Relaxed structures: Fm-3m Rb2Te(111) on I-42d AgGaSe2(103)

4 cells of Rb2Te(111) on 2 of AgGaSe2(103), with [10-1] along [010]; the film is strained by +1.1% and −0.4% in the plane and −0.2% along its normal. The learned potential PET-MAD placed the film on the substrate, for up to three pairs of terminations. DFT then relaxed up to 6 Å on each side of the interface, with the rest of the substrate held and the rest of the film rigid, and the same atoms of each slab alone.

The interface (32 Ag, 32 Ga, 32 Rb, 64 Se and 16 Te atoms), relaxed in r2SCAN+rVV10:
176
Lattice="5.9815 0 0 0 21.0243 0 0 0 57.6" pbc="T T F"
Se 1.321 9.375 6.941
Se 4.311 19.887 6.941
Se 1.676 5.688 8.002
Se 4.667 16.2 8.002
Ga 2.454 7.963 8.251
Ga 5.444 18.475 8.251
Se 1.501 1.928 9.07
Ag 0.335 10.357 9.09
Se 4.492 12.44 9.07
Ag 3.326 20.869 9.09
Ga 2.653 3.962 9.262
Ga 5.644 14.474 9.262
Se 4.274 8.417 9.73
Se 1.283 18.929 9.73
Ag 0.046 6.455 9.972
Ag 3.037 16.967 9.972
Se 4.632 4.233 10.498
Se 1.641 14.746 10.498
Ga 0.023 2.232 10.933
Ga 3.013 12.744 10.933
Se 4.624 0.317 11.333
Se 1.633 10.829 11.333
Ga 3.011 8.865 11.72
Ga 0.02 19.377 11.72
Se 1.475 7.037 12.165
Se 4.466 17.549 12.165
Ag 2.985 4.894 12.464
Ag 5.975 15.406 12.464
Se 1.311 2.894 12.889
Se 4.302 13.407 12.889
Ag 2.991 0.905 13.279
Ag 0 11.417 13.279
Se 4.486 9.27 13.572
Se 1.495 19.782 13.572
Ga 0 7.437 14.058
Ga 2.991 17.949 14.058
Se 4.67 5.447 14.448
Se 1.679 15.959 14.448
Ga 0 3.457 14.837
Ga 2.991 13.969 14.837
Se 4.486 1.624 15.323
Se 1.495 12.136 15.323
Ag 2.991 9.989 15.616
Ag 0 20.502 15.616
Se 1.311 8 16.006
Se 4.302 18.512 16.006
Ag 2.991 6.01 16.396
Ag 0 16.522 16.396
Se 1.495 3.863 16.689
Se 4.486 14.375 16.689
Ga 2.991 2.03 17.175
Ga 0 12.542 17.175
Se 1.679 0.04 17.564
Se 4.67 10.552 17.564
Ga 0 8.562 17.954
Ga 2.991 19.075 17.954
Se 4.486 6.73 18.439
Se 1.495 17.242 18.439
Ag 0 4.583 18.733
Ag 2.991 15.095 18.733
Se 4.302 2.593 19.123
Se 1.311 13.105 19.123
Ag 0 0.603 19.512
Ag 2.991 11.115 19.512
Se 1.495 8.968 19.806
Se 4.486 19.48 19.806
Ga 2.991 7.135 20.292
Ga 0 17.648 20.292
Se 1.679 5.146 20.681
Se 4.67 15.658 20.681
Ga 2.991 3.156 21.071
Ga 0 13.668 21.071
Se 1.495 1.323 21.556
Se 4.486 11.835 21.556
Ag 0 9.688 21.85
Ag 2.991 20.2 21.85
Se 4.302 7.698 22.239
Se 1.311 18.21 22.239
Ag 0 5.708 22.629
Ag 2.991 16.221 22.629
Se 4.486 3.561 22.923
Se 1.495 14.074 22.923
Ga 0 1.729 23.408
Ga 2.991 12.241 23.408
Se 1.679 10.251 23.798
Se 4.67 20.763 23.798
Ga 2.991 8.261 24.188
Ga 0 18.773 24.188
Se 1.495 6.428 24.673
Se 4.486 16.94 24.673
Ag 2.991 4.281 24.967
Ag 0 14.793 24.967
Se 1.311 2.291 25.356
Se 4.302 12.803 25.356
Ag 2.991 0.301 25.746
Ag 0 10.814 25.746
Se 4.486 8.667 26.04
Se 1.495 19.179 26.04
Ga 0.001 6.817 26.497
Ga 3.006 17.329 26.51
Se 4.613 4.878 26.948
Se 1.679 15.353 26.941
Ga 5.933 2.86 27.283
Ga 3.091 13.408 27.373
Se 1.591 11.534 27.737
Se 4.455 0.993 27.778
Ag 3.175 9.447 28.215
Ag 0.014 19.832 28.154
Se 1.31 7.463 28.437
Se 4.182 17.909 28.523
Se 1.425 3.328 29.116
Ag 3.062 5.453 29.098
Ag 0.331 16.129 29.141
Se 4.681 13.875 29.168
Ga 2.931 1.449 29.623
Ga 0.249 11.964 29.697
Ga 2.118 18.268 29.734
Ga 5.417 7.882 29.843
Se 4.696 10.097 30.233
Se 1.48 20.555 30.214
Ag 5.186 3.946 30.437
Ag 2.538 14.498 30.648
Se 4.393 6.352 31.223
Se 1.546 16.773 31.44
Se 3.885 2.024 31.656
Se 1.382 12.433 31.709
Ag 5.857 0.381 32.194
Ag 3.602 11.4 32.521
Rb 1.955 8.466 32.99
Rb 5.228 14.676 33.088
Rb 2.73 19.449 33.419
Rb 5.523 3.895 33.842
Te 4.945 10.625 34.67
Te 2.34 16.003 34.79
Te 5.76 0.062 34.873
Te 2.428 5.497 34.94
Rb 2.022 12.476 35.752
Rb 2.652 1.987 35.881
Rb 5.315 7.279 36.031
Rb 5.395 17.653 36.039
Rb 5.323 0.183 38.445
Rb 2.333 5.439 38.445
Rb 5.323 10.695 38.445
Rb 2.333 15.951 38.445
Te 2.332 1.937 39.666
Te 5.323 7.193 39.666
Te 2.332 12.449 39.666
Te 5.323 17.705 39.666
Rb 5.323 3.691 40.888
Rb 2.332 8.947 40.888
Rb 5.323 14.204 40.888
Rb 2.332 19.46 40.888
Rb 2.333 1.935 43.335
Rb 5.323 7.191 43.335
Rb 2.333 12.447 43.335
Rb 5.323 17.703 43.335
Te 5.323 3.689 44.556
Te 2.332 8.945 44.556
Te 5.323 14.201 44.556
Te 2.332 19.457 44.556
Rb 5.323 0.187 45.778
Rb 2.332 5.443 45.778
Rb 5.323 10.7 45.778
Rb 2.332 15.956 45.778
Rb 5.331 3.685 48.213
Rb 2.34 8.941 48.213
Rb 5.331 14.197 48.213
Rb 2.34 19.453 48.213
Te 5.324 0.18 49.472
Te 2.334 5.436 49.472
Te 5.324 10.692 49.472
Te 2.334 15.948 49.472
Rb 2.333 1.936 50.648
Rb 5.323 7.192 50.648
Rb 2.333 12.448 50.648
Rb 5.323 17.704 50.648

The strained slab of Fm-3m Rb2Te(111) alone (32 Rb and 16 Te atoms), relaxed in r2SCAN+rVV10:
48
Lattice="5.9815 0 0 0 21.0243 0 0 0 30.24" pbc="T T F"
Rb 5.325 3.671 6.581
Rb 2.334 8.927 6.581
Rb 5.325 14.183 6.581
Rb 2.334 19.439 6.581
Te 5.324 0.169 7.763
Te 2.333 5.425 7.763
Te 5.324 10.681 7.763
Te 2.333 15.938 7.763
Rb 2.334 1.924 9.02
Rb 5.325 7.181 9.02
Rb 2.334 12.437 9.02
Rb 5.325 17.693 9.02
Rb 5.327 0.163 11.457
Rb 2.337 5.42 11.457
Rb 5.327 10.675 11.457
Rb 2.337 15.932 11.457
Te 2.336 1.917 12.678
Te 5.327 7.174 12.678
Te 2.336 12.43 12.678
Te 5.327 17.686 12.678
Rb 5.327 3.672 13.9
Rb 2.336 8.928 13.9
Rb 5.327 14.184 13.9
Rb 2.336 19.44 13.9
Rb 2.337 1.915 16.347
Rb 5.327 7.171 16.347
Rb 2.337 12.428 16.347
Rb 5.327 17.684 16.347
Te 5.327 3.67 17.568
Te 2.336 8.926 17.568
Te 5.327 14.182 17.568
Te 2.336 19.438 17.568
Rb 5.327 0.168 18.79
Rb 2.336 5.424 18.79
Rb 5.327 10.68 18.79
Rb 2.336 15.936 18.79
Rb 5.335 3.665 21.225
Rb 2.344 8.921 21.225
Rb 5.335 14.178 21.225
Rb 2.344 19.434 21.225
Te 5.328 0.16 22.484
Te 2.338 5.416 22.484
Te 5.328 10.672 22.484
Te 2.338 15.928 22.484
Rb 2.337 1.917 23.66
Rb 5.327 7.173 23.66
Rb 2.337 12.429 23.66
Rb 5.327 17.685 23.66

The interface (32 Ag, 32 Ga, 32 Rb, 64 Se and 16 Te atoms), relaxed in r2SCAN+rVV10:
176
Lattice="5.9815 0 0 0 21.0243 0 0 0 57.6" pbc="T T F"
Se 3.955 8.369 6.923
Se 0.964 18.881 6.923
Se 4.456 4.086 7.391
Se 1.465 14.598 7.391
Ag 5.818 9.803 7.673
Ag 2.828 20.315 7.673
Ag 5.404 6.463 7.988
Ag 2.413 16.975 7.988
Ga 5.546 2.608 8.726
Ga 2.555 13.12 8.726
Se 4.719 0.373 8.886
Se 1.729 10.885 8.886
Ga 3.057 8.787 9.048
Ga 0.067 19.299 9.048
Ag 3.279 4.878 9.606
Se 1.507 6.953 9.559
Ag 0.288 15.39 9.606
Se 4.498 17.466 9.559
Se 1.343 2.982 10.259
Se 4.334 13.495 10.259
Ag 2.841 0.858 10.731
Ag 5.832 11.37 10.731
Se 4.455 9.169 11.002
Se 1.465 19.681 11.002
Ga 0.045 7.377 11.431
Ga 3.035 17.889 11.431
Se 4.641 5.42 11.82
Se 1.65 15.932 11.82
Ga 0 3.457 12.226
Ga 2.991 13.969 12.226
Se 4.486 1.624 12.711
Se 1.495 12.136 12.711
Ag 2.991 9.989 13.005
Ag 0 20.502 13.005
Se 1.311 8 13.395
Se 4.302 18.512 13.395
Ag 2.991 6.01 13.784
Ag 0 16.522 13.784
Se 1.495 3.863 14.078
Se 4.486 14.375 14.078
Ga 2.991 2.03 14.564
Ga 0 12.542 14.564
Se 1.679 0.04 14.953
Se 4.67 10.552 14.953
Ga 0 8.562 15.343
Ga 2.991 19.075 15.343
Se 4.486 6.73 15.828
Se 1.495 17.242 15.828
Ag 0 4.583 16.122
Ag 2.991 15.095 16.122
Se 4.302 2.593 16.511
Se 1.311 13.105 16.511
Ag 0 0.603 16.901
Ag 2.991 11.115 16.901
Se 1.495 8.968 17.195
Se 4.486 19.48 17.195
Ga 2.991 7.135 17.68
Ga 0 17.648 17.68
Se 1.679 5.146 18.07
Se 4.67 15.658 18.07
Ga 2.991 3.156 18.459
Ga 0 13.668 18.459
Se 1.495 1.323 18.945
Se 4.486 11.835 18.945
Ag 0 9.688 19.239
Ag 2.991 20.2 19.239
Se 4.302 7.698 19.628
Se 1.311 18.21 19.628
Ag 0 5.708 20.018
Ag 2.991 16.221 20.018
Se 4.486 3.561 20.311
Se 1.495 14.074 20.311
Ga 0 1.729 20.797
Ga 2.991 12.241 20.797
Se 1.679 10.251 21.187
Se 4.67 20.763 21.187
Ga 2.991 8.261 21.576
Ga 0 18.773 21.576
Se 1.495 6.428 22.062
Se 4.486 16.94 22.062
Ag 2.991 4.281 22.355
Ag 0 14.793 22.355
Se 1.311 2.291 22.745
Se 4.302 12.803 22.745
Ag 2.991 0.301 23.135
Ag 0 10.814 23.135
Se 4.486 8.667 23.428
Se 1.495 19.179 23.428
Ga 0 6.834 23.914
Ga 2.991 17.346 23.914
Se 4.67 4.844 24.303
Se 1.679 15.356 24.303
Ga 0 2.854 24.693
Ga 2.991 13.366 24.693
Se 4.486 1.021 25.178
Se 1.495 11.533 25.178
Ag 2.991 9.387 25.472
Ag 0 19.899 25.472
Se 1.312 7.392 25.874
Se 4.327 17.883 25.858
Ag 3.023 5.402 26.347
Ag 0.062 15.903 26.394
Se 1.503 3.246 26.571
Se 4.455 13.763 26.597
Ga 3.058 1.435 27.042
Ga 0.018 11.935 27.035
Se 4.612 9.967 27.447
Se 1.663 20.492 27.409
Ga 5.975 8.028 27.807
Ga 3.04 18.579 27.795
Se 4.674 5.995 28.308
Se 1.72 16.551 28.337
Ag 0.236 3.799 28.882
Ag 3.116 14.293 28.88
Se 4.352 1.907 28.992
Se 1.123 12.451 29.101
Ga 5.595 16.764 29.404
Ga 2.628 6.206 29.454
Ag 0.356 0.103 29.647
Ag 3.118 10.363 29.619
Se 4.607 18.911 29.592
Se 1.462 8.251 29.721
Ga 5.018 12.926 30.26
Ga 2.327 2.059 30.389
Se 1.842 4.503 30.837
Se 4.63 15.247 30.955
Se 4 11.524 31.735
Se 1.411 0.569 31.974
Rb 3.545 18.8 33.101
Rb 3.725 8.309 33.285
Rb 0.988 13.318 33.308
Rb 0.396 3.206 33.727
Te 3.807 15.305 34.571
Te 0.78 9.985 34.741
Te 0.528 20.432 34.726
Te 3.459 4.844 34.769
Rb 3.494 1.279 35.848
Rb 3.788 11.777 35.836
Rb 0.747 16.955 35.872
Rb 0.548 6.607 35.953
Rb 3.648 4.752 38.356
Rb 0.657 10.008 38.356
Rb 3.648 15.264 38.356
Rb 0.657 20.52 38.356
Te 3.647 1.25 39.577
Te 0.657 6.506 39.577
Te 3.647 11.762 39.577
Te 0.657 17.018 39.577
Rb 0.656 3.005 40.799
Rb 3.647 8.261 40.799
Rb 0.656 13.517 40.799
Rb 3.647 18.773 40.799
Rb 3.648 1.248 43.246
Rb 0.657 6.504 43.246
Rb 3.648 11.76 43.246
Rb 0.657 17.016 43.246
Te 0.657 3.002 44.467
Te 3.647 8.258 44.467
Te 0.657 13.514 44.467
Te 3.647 18.77 44.467
Rb 3.647 4.757 45.689
Rb 0.656 10.013 45.689
Rb 3.647 15.269 45.689
Rb 0.656 20.525 45.689
Rb 0.665 2.998 48.124
Rb 3.655 8.254 48.124
Rb 0.665 13.51 48.124
Rb 3.655 18.766 48.124
Te 3.649 4.749 49.383
Te 0.658 10.005 49.383
Te 3.649 15.261 49.383
Te 0.658 20.517 49.383
Rb 3.648 1.25 50.559
Rb 0.657 6.506 50.559
Rb 3.648 11.762 50.559
Rb 0.657 17.018 50.559
